Relaxed surfaces of Ca4HfO6 (R-3c)

Miller indices refer to the conventional cell with roughly a = 9.4 Å, c = 11.5 Å. A slab's termination, or an adsorbate's site, needn't be the most stable one. Unless it was free, the lattice is the bulk crystal's, which may come from another functional.

A (11-20) slab (24 Ca, 6 Hf and 36 O atoms), relaxed in r2SCAN:
66
Lattice="6.6938 0 0 -0.1629 9.4073 0 0 0 27.8675" pbc="T T F"
O 0.264 5.972 7.601
O 2.838 8.139 7.601
Ca 0.817 0.747 7.794
Ca 2.449 3.956 7.794
Ca 4.898 7.056 8.051
O 2.934 1.82 8.24
O 0.332 2.884 8.24
O 5.489 0.013 8.566
O 4.471 4.691 8.566
Ca 4.98 2.352 9.15
Hf 6.505 4.727 9.095
Ca 1.551 7.056 9.107
Hf 3.292 9.384 9.095
O 1.81 4.807 9.802
O 1.292 9.304 9.802
O 6.184 6.459 10.222
O 3.613 7.652 10.222
Ca 1.633 2.352 10.632
O 3.969 1.096 10.809
O 5.99 3.607 10.809
Ca 3.903 5.393 10.885
Ca 5.893 8.718 10.885
Ca 0.539 5.417 12.223
Ca 2.564 8.694 12.223
O 0.468 1.184 12.277
O 2.798 3.52 12.277
Ca 4.98 2.352 12.485
O 2.896 6.441 12.854
O 0.207 7.67 12.854
O 5.249 4.828 13.348
O 4.547 9.283 13.348
Hf 0 0 13.934
Ca 1.633 2.352 13.947
Hf 3.265 4.704 13.934
Ca 4.898 7.056 13.92
O 1.984 0.124 14.52
O 1.282 4.579 14.52
O 6.324 1.737 15.013
O 3.635 2.966 15.013
Ca 1.551 7.056 15.383
Ca 3.967 0.714 15.645
Ca 5.992 3.99 15.645
O 3.733 5.887 15.59
O 6.063 8.224 15.59
Ca 0.638 0.689 16.983
Ca 2.628 4.014 16.983
O 0.541 5.8 17.058
O 2.562 8.311 17.058
Ca 4.898 7.056 17.236
O 2.918 1.755 17.645
O 0.347 2.948 17.645
O 5.239 0.103 18.066
O 4.721 4.6 18.066
Ca 1.551 7.056 18.718
Hf 3.239 0.024 18.772
Ca 4.98 2.352 18.76
Hf 0.026 4.68 18.772
O 2.06 4.717 19.301
O 1.042 9.394 19.301
O 6.199 6.523 19.628
O 3.597 7.588 19.628
Ca 1.633 2.352 19.817
Ca 4.082 5.451 20.073
Ca 5.714 8.66 20.073
O 3.693 1.269 20.266
O 6.267 3.435 20.266

A (10-11) slab (16 Ca, 4 Hf and 24 O atoms), relaxed in r2SCAN with the first 16 atoms held:
44
Lattice="6.6938 0 0 -0.0814 6.6933 0 0 0 27.7103" pbc="T T F"
O 6.16 0.312 11.487
Ca 0.406 4.822 12.183
O 3.473 1.158 12.343
O 5.09 3.647 12.505
Hf 3.103 3.141 12.845
O 1.116 2.635 13.185
O 2.732 5.123 13.347
Ca 5.799 1.459 13.507
O 0.045 5.969 14.203
Ca 2.452 0.436 14.518
Ca 4.735 4.793 14.518
O 3.584 2.776 14.834
Ca 1.388 3.77 15.529
O 4.463 0.099 15.69
O 0.237 1.746 15.851
Hf 6.368 6.446 16.191
O 0.535 5.592 7.681
Ca 5.145 4.388 7.804
Ca 2.674 0.739 8.207
O 3.641 2.829 8.267
O 4.523 6.419 8.794
Ca 1.654 3.914 8.971
O 0.569 1.718 9.061
Hf 6.511 6.474 9.343
O 6.119 4.428 9.923
O 1.81 6.194 10.118
Ca 4.884 2.548 10.313
O 2.692 3.498 10.896
Ca 1.443 1.441 11.22
Ca 3.814 5.815 11.21
O 5.79 4.435 16.596
O 1.639 6.09 16.585
Ca 4.631 2.337 16.715
O 2.847 3.652 17.363
Ca 3.678 5.794 17.657
O 5.905 6.657 18.302
Ca 1.476 0.489 18.683
O 3.501 1.336 18.781
Ca 6.494 4.447 18.884
Hf 2.707 3.315 19.252
O 1.924 5.153 19.503
O 0.834 2.446 19.592
O 4.625 3.625 19.812
Ca 5.397 1.522 19.892

A (01-12) slab (24 Ca, 6 Hf and 36 O atoms), relaxed in r2SCAN with the first 28 atoms held:
66
Lattice="6.6938 0 0 0 9.5239 0 0 0 29.7229" pbc="T T F"
Ca 0.487 6.424 11.766
Ca 3.834 7.862 11.766
O 0.319 1.657 12.214
O 3.666 3.105 12.214
O 2.813 5.82 12.806
O 6.16 8.466 12.806
Ca 1.47 0 13.407
Ca 4.817 1.438 13.407
Ca 1.47 3.324 13.407
Ca 4.817 4.762 13.407
O 0.126 5.82 14.009
O 3.473 8.466 14.009
O 2.621 1.657 14.601
O 5.968 3.105 14.601
Ca 2.452 6.424 15.049
Ca 5.799 7.862 15.049
O 4.463 5.361 15.646
O 1.116 8.925 15.646
Hf 3.103 0 15.759
Hf 6.45 4.762 15.759
O 5.09 0.599 15.872
O 1.743 4.163 15.872
Ca 0.406 1.662 16.469
Ca 3.753 3.1 16.469
O 0.237 6.419 16.917
O 3.584 7.867 16.917
O 2.732 1.058 17.509
O 6.079 3.704 17.509
O 0.269 5.936 7.939
O 3.616 8.35 7.939
Ca 4.861 0.37 8.568
Ca 1.514 4.392 8.568
Ca 4.915 6.562 8.596
Ca 1.568 7.724 8.596
O 0.24 1.399 9.441
O 3.587 3.363 9.441
O 2.742 6.173 9.671
O 6.089 8.113 9.671
Ca 2.465 1.707 10.625
Ca 5.812 3.055 10.625
O 4.539 0.63 10.949
O 1.192 4.132 10.949
Hf 6.537 0.017 10.978
Hf 3.191 4.745 10.978
O 5.151 5.422 11.197
O 1.804 8.864 11.197
Ca 4.666 6.19 18.047
Ca 1.319 8.096 18.047
Ca 4.755 0.029 18.142
Ca 1.408 4.732 18.142
O 0.036 0.996 18.753
O 3.383 3.766 18.753
O 2.642 6.485 19.268
O 5.989 7.801 19.268
Ca 2.151 1.73 19.649
Ca 5.498 3.032 19.649
O 4.443 0.784 20.336
O 1.096 3.978 20.336
Hf 2.824 5.063 20.65
Hf 6.171 9.223 20.65
O 4.759 4.773 20.996
O 1.412 9.513 20.996
Ca 6.477 6.043 21.61
Ca 3.13 8.243 21.61
O 2.067 6.274 21.996
O 5.414 8.012 21.996

A (21-31) slab (32 Ca, 8 Hf and 48 O atoms), relaxed in r2SCAN with the first 38 atoms held:
88
Lattice="6.6938 0 0 -0.2443 14.8928 0 0 0 28.6881" pbc="T T F"
O 5.09 10.624 11.927
O 2.732 12.322 12.016
O 6.049 4.241 12.154
Ca 2.371 14.64 12.161
O 0.045 13.462 12.4
O 6.16 7.188 12.516
Hf 3.103 10.325 12.458
O 0.4 1.516 12.763
Ca 3.834 6.01 12.756
O 3.473 8.328 12.901
O 1.116 10.026 12.99
Ca 4.735 12.553 13.21
Ca 4.898 2.577 13.352
O 4.381 14.866 13.358
O 2.702 3.778 13.526
Ca 5.799 9.121 13.806
Hf 6.368 14.782 13.962
Ca 0.487 5.55 14.119
O 3.584 10.893 14.399
Ca 1.388 12.093 14.573
O 1.661 14.698 14.566
Ca 1.551 2.117 14.714
O 5.171 4.645 14.935
O 2.813 6.342 15.024
Ca 2.452 8.661 15.169
O 5.886 13.154 15.162
O 0.126 7.482 15.408
O 6.242 1.209 15.524
Hf 3.184 4.346 15.466
Ca 3.916 0.031 15.764
O 0.237 10.43 15.771
O 3.555 2.349 15.909
O 1.197 4.047 15.998
Ca 4.817 6.574 16.218
O 4.463 8.886 16.366
Ca 4.735 11.491 16.36
O 2.539 12.691 16.534
Ca 5.881 3.141 16.814
O 2.165 0.924 7.602
Ca 0.668 2.446 8.354
Ca 0.964 14.08 8.64
O 5.297 1.579 8.938
Hf 3.305 1.205 9.212
O 2.827 3.304 9.244
Ca 2.419 5.453 9.375
O 0.24 4.433 9.455
O 6.089 12.863 9.67
O 3.046 14.079 9.688
O 0.08 7.601 9.871
Ca 4.008 12.097 9.961
O 1.266 1.038 10.126
Ca 4.881 3.493 10.19
O 4.403 5.994 10.42
O 2.856 9.823 10.471
Ca 4.804 8.398 10.683
Ca 5.958 0.275 10.889
Hf 6.454 5.847 10.858
Ca 0.469 11.642 11.225
O 3.839 1.746 11.32
Ca 1.589 3.05 11.502
O 1.766 5.837 11.502
Ca 1.437 8.151 11.523
Hf 6.534 8.795 17.026
Ca 0.276 14.527 17.146
O 3.61 4.974 17.468
Ca 1.388 5.993 17.567
O 1.8 8.539 17.598
O 2.87 0.319 17.842
Ca 1.412 11.137 17.789
O 5.004 13.452 17.884
O 0.531 1.781 18.125
Ca 2.808 2.54 18.105
O 5.786 7.152 18.168
O 6.047 10.205 18.449
Ca 3.88 9.109 18.506
Hf 3.077 13.413 18.513
O 3.44 11.259 18.808
O 0.944 13.058 19.054
O 0.516 4.61 19.159
Ca 5.07 5.245 19.218
O 4.94 2.992 19.261
Ca 5.561 12.1 19.527
Hf 0.289 2.657 19.816
O 2.186 2.09 20.338
O 3.359 13.988 20.438
Ca 4.269 1.211 20.57
Ca 1.182 14.788 20.566
O 6.372 1.205 21.081
